Relaxed surfaces of SrBiBS4 (C2/m)

Miller indices refer to the conventional cell with roughly a = 14.5 Å, b = 6.2 Å, c = 7.6 Å, beta = 102.1°. A slab's termination, or an adsorbate's site, needn't be the most stable one. Unless it was free, the lattice is the bulk crystal's, which may come from another functional.

A (001) slab (4 B, 4 Bi, 16 S and 4 Sr atoms), relaxed in r2SCAN+rVV10:
28
Lattice="6.1676 0 0 3.0838 7.1358 0 0 0 29.0794" pbc="T T F"
S 4.623 5.804 7.777
S 7.712 5.804 7.777
B 3.084 6.556 8.325
Bi 3.084 0.478 8.901
S 6.168 0.907 9.356
Sr 6.168 3.997 9.765
S 3.084 3.856 10.518
S 6.168 6.639 11.252
S 6.168 2.297 12.198
Sr 3.084 6.416 12.191
Bi 3.084 2.518 12.654
B 6.168 3.612 13.433
S 4.618 4.277 14.048
S 7.717 4.277 14.048
S 1.549 0.439 15.031
S 4.618 0.439 15.031
B 6.168 1.103 15.647
Bi 3.084 2.197 16.425
S 6.168 2.418 16.881
Sr 6.168 5.435 16.888
S 3.084 5.213 17.827
S 3.084 0.859 18.561
Sr 6.168 0.718 19.314
S 6.168 3.809 19.724
Bi 3.084 4.237 20.178
B 6.168 5.295 20.754
S 4.628 6.047 21.302
S 7.707 6.047 21.302

A (101) slab (8 B, 8 Bi, 32 S and 8 Sr atoms), relaxed in r2SCAN+rVV10 with the first 28 atoms held:
56
Lattice="6.1676 0 0 0 17.4542 0 0 0 30.8838" pbc="T T F"
Sr 0 10.541 13.227
S 3.084 16.712 13.296
S 1.553 5.219 13.688
S 4.615 5.219 13.688
Bi 0 17.079 13.66
S 0 13.636 13.756
B 3.084 0.952 13.89
B 0 6.07 14
S 3.084 10.84 14.134
S 1.531 1.802 14.201
S 4.637 1.802 14.201
Bi 3.084 7.398 14.23
S 0 7.764 14.594
Sr 3.084 13.935 14.663
Sr 3.084 4.063 16.221
S 0 10.235 16.29
Bi 3.084 10.601 16.654
S 1.531 16.196 16.682
S 4.637 16.196 16.682
S 3.084 7.158 16.75
B 0 11.929 16.884
B 3.084 17.047 16.994
S 0 4.363 17.128
Bi 0 0.92 17.224
S 1.553 12.779 17.196
S 4.615 12.779 17.196
S 3.084 1.287 17.588
Sr 0 7.458 17.657
S 1.525 0.931 7.949
S 4.643 0.931 7.949
B 0 1.841 8.29
Bi 3.084 2.967 8.463
S 0 3.577 8.779
Sr 3.084 17.272 10.365
S 1.543 11.526 10.82
S 4.625 11.526 10.82
S 3.084 2.689 10.965
B 3.084 12.426 11.048
Bi 0 13.655 11.216
S 0 17.342 11.164
S 3.084 14.193 11.423
Sr 0 2.922 11.684
Sr 0 15.077 19.2
S 3.084 3.806 19.461
S 0 0.657 19.719
Bi 0 4.344 19.668
B 3.084 5.573 19.835
S 3.084 15.31 19.918
S 1.543 6.473 20.064
S 4.625 6.473 20.064
Sr 3.084 0.727 20.519
S 0 14.422 22.105
Bi 3.084 15.032 22.421
B 0 16.158 22.594
S 1.525 17.068 22.935
S 4.643 17.068 22.935

A (10-1) slab (6 B, 6 Bi, 24 S and 6 Sr atoms), relaxed in r2SCAN+rVV10:
42
Lattice="6.1676 0 0 0 14.6602 0 0 0 27.1635" pbc="T T F"
S 1.55 11.528 7.777
S 4.617 11.528 7.777
B 0 11.858 8.623
Sr 3.084 9.033 8.733
S 0 8.537 9.169
S 3.084 6.175 9.551
Bi 3.084 12.531 9.699
Bi 0 6.251 10.184
S 0 12.561 10.29
S 1.527 2.905 11.145
S 4.641 2.905 11.145
S 3.084 10.503 11.244
B 3.084 6.702 11.266
Sr 0 9.812 11.933
Sr 0 0.336 12.029
B 3.084 3.219 11.985
S 1.561 6.962 12.209
S 4.607 6.962 12.209
S 3.084 14.462 12.557
Bi 0 3.858 13.141
S 0 12.382 13.488
S 3.084 3.865 13.676
Bi 3.084 12.39 14.022
S 0 1.786 14.607
S 1.523 9.286 14.955
S 4.644 9.286 14.955
Sr 3.084 1.252 15.135
Sr 3.084 6.436 15.23
B 0 13.029 15.179
S 0 5.745 15.92
B 0 9.545 15.897
S 1.557 13.343 16.019
S 4.611 13.343 16.019
S 3.084 3.687 16.874
Bi 3.084 9.997 16.979
Bi 0 3.717 17.465
S 0 10.073 17.612
S 3.084 7.711 17.995
Sr 0 7.215 18.431
B 3.084 4.39 18.54
S 1.534 4.72 19.387
S 4.634 4.72 19.387

A (201) slab (6 B, 6 Bi, 24 S and 6 Sr atoms), relaxed in r2SCAN+rVV10:
42
Lattice="6.1676 0 0 3.0838 11.378 0 0 0 30.675" pbc="T T F"
Bi 3.084 10.19 7.939
S 4.642 8.086 7.967
S 7.693 8.086 7.967
B 6.168 9.052 8.062
S 6.168 10.855 8.089
S 3.084 10.567 10.428
Sr 3.084 7.656 10.587
Sr 6.168 10.983 11.066
S 6.168 7.882 11.341
Bi 6.168 4.457 12.186
S 1.549 2.287 12.297
S 4.619 2.287 12.297
B 3.084 3.22 12.312
S 3.084 5.019 12.302
S 3.084 7.811 13.591
B 3.084 9.606 13.728
Bi 6.168 8.255 13.826
S 4.635 10.508 13.802
S 7.7 10.508 13.802
S 6.168 4.922 14.669
Sr 6.168 1.822 15.127
Sr 3.084 5.463 15.548
S 3.084 2.363 16.006
Bi 6.168 10.408 16.849
S 4.635 8.154 16.873
S 7.7 8.154 16.873
B 3.084 9.057 16.947
S 3.084 10.851 17.084
S 6.168 2.265 18.373
B 6.168 4.064 18.363
S 1.535 4.998 18.378
S 4.633 4.998 18.378
Bi 3.084 2.827 18.489
S 6.168 10.781 19.334
Sr 6.168 7.68 19.61
Sr 3.084 11.006 20.088
S 3.084 8.096 20.247
S 6.168 7.808 22.586
B 6.168 9.61 22.613
Bi 3.084 8.473 22.736
S 4.642 10.577 22.708
S 7.693 10.577 22.708
